Relaxed structures: Zn0.625Cd0.375Se/ZnS0.3125Te0.6875 on InP(001)

Each layer is strained to the substrate's lattice, and an alloy is one quasirandom cell.

A superlattice of the two layers (Cd7S9Se24Te15Zn41), relaxed in r2SCAN:
96
Lattice="8.3226 0 0 0 8.3226 0 0 0 34.705" pbc="T T T"
Zn 0.021 4.189 0.563
Zn 0.001 8.303 0.603
Cd 4.151 4.326 0.72
Zn 4.176 8.176 0.735
Se 2.051 8.287 2.021
Se 6.285 8.286 2.049
Se 1.922 4.185 2.125
Se 6.404 4.185 2.12
Zn 2.048 2.042 3.384
Zn 6.294 2.049 3.424
Zn 2.007 6.274 3.447
Zn 6.328 6.265 3.491
Se 4.148 2.081 4.692
Se 4.144 6.234 4.711
Se 0.034 1.964 4.838
Se 0.03 6.35 4.914
Cd 4.083 0.001 6.342
Cd 4.087 4.153 6.345
Zn 0.042 0.02 6.368
Cd 0.06 4.132 6.368
Se 6.339 0.005 7.733
Se 6.229 4.154 7.873
Se 1.954 0.002 7.962
Se 2.079 4.154 8.097
Zn 2.038 2.042 9.416
Cd 6.296 2.03 9.415
Zn 2.037 6.274 9.411
Cd 6.297 6.288 9.402
Se 4.06 1.953 10.823
Se 4.062 6.358 10.822
Se 0.108 2.068 10.978
Se 0.107 6.227 10.975
Cd 4.154 4.153 12.289
Zn 0.04 8.307 12.34
Zn 4.121 8.319 12.299
Zn 0.035 4.145 12.357
Se 6.231 8.314 13.649
Se 2.096 8.319 13.728
Se 2.005 4.15 13.83
Se 6.34 4.139 13.802
Zn 2.072 2.047 15.127
Zn 6.265 2.003 15.118
Zn 2.101 6.263 15.11
Zn 6.247 6.287 15.09
Se 0.017 6.304 16.437
Se 0.016 2.016 16.503
Se 4.156 2.02 16.483
Se 4.164 6.268 16.48
Zn 0.002 4.194 17.721
Zn 4.168 4.138 17.785
Zn 0.136 8.284 17.93
Zn 4.024 8.305 17.957
Te 2.055 4.182 19.307
Te 6.277 4.185 19.333
S 2.056 8.284 19.342
Te 6.266 8.296 19.397
Zn 1.937 1.934 20.681
Zn 2.061 6.365 20.802
Zn 6.436 2.108 20.888
Zn 6.256 6.216 20.985
S 4.101 6.224 22.146
S 0.083 2.085 22.173
Te 4.119 2.089 22.151
S 0.059 6.241 22.162
Zn 0.028 8.313 23.383
Zn 0.149 4.188 23.48
Zn 4.14 8.153 23.477
Zn 3.998 4.312 23.576
S 2.053 4.202 24.953
Te 6.257 4.189 24.987
Te 2.059 8.312 25.013
Te 6.263 8.309 24.976
Zn 2.068 2.28 26.369
Zn 2.06 6.074 26.405
Zn 6.222 2.069 26.565
Zn 6.252 6.269 26.589
Te 0.049 2.096 28.068
Te 4.084 2.087 28.081
Te 0.059 6.247 28.07
Te 4.099 6.251 28.089
Zn 8.304 4.19 29.631
Zn 3.953 0.011 29.744
Zn 4.143 4.162 29.661
Zn 0.204 8.311 29.677
Te 6.28 8.32 31.076
Te 2.043 4.194 31.22
Te 6.25 4.203 31.213
S 2.034 8.309 31.181
Zn 1.904 1.928 32.567
Zn 6.439 2.05 32.67
Zn 2.052 6.409 32.679
Zn 6.264 6.324 32.769
S 4.142 6.393 33.927
S 0.031 2.046 34.035
Te 4.147 1.978 33.956
S 0.016 6.284 34.012
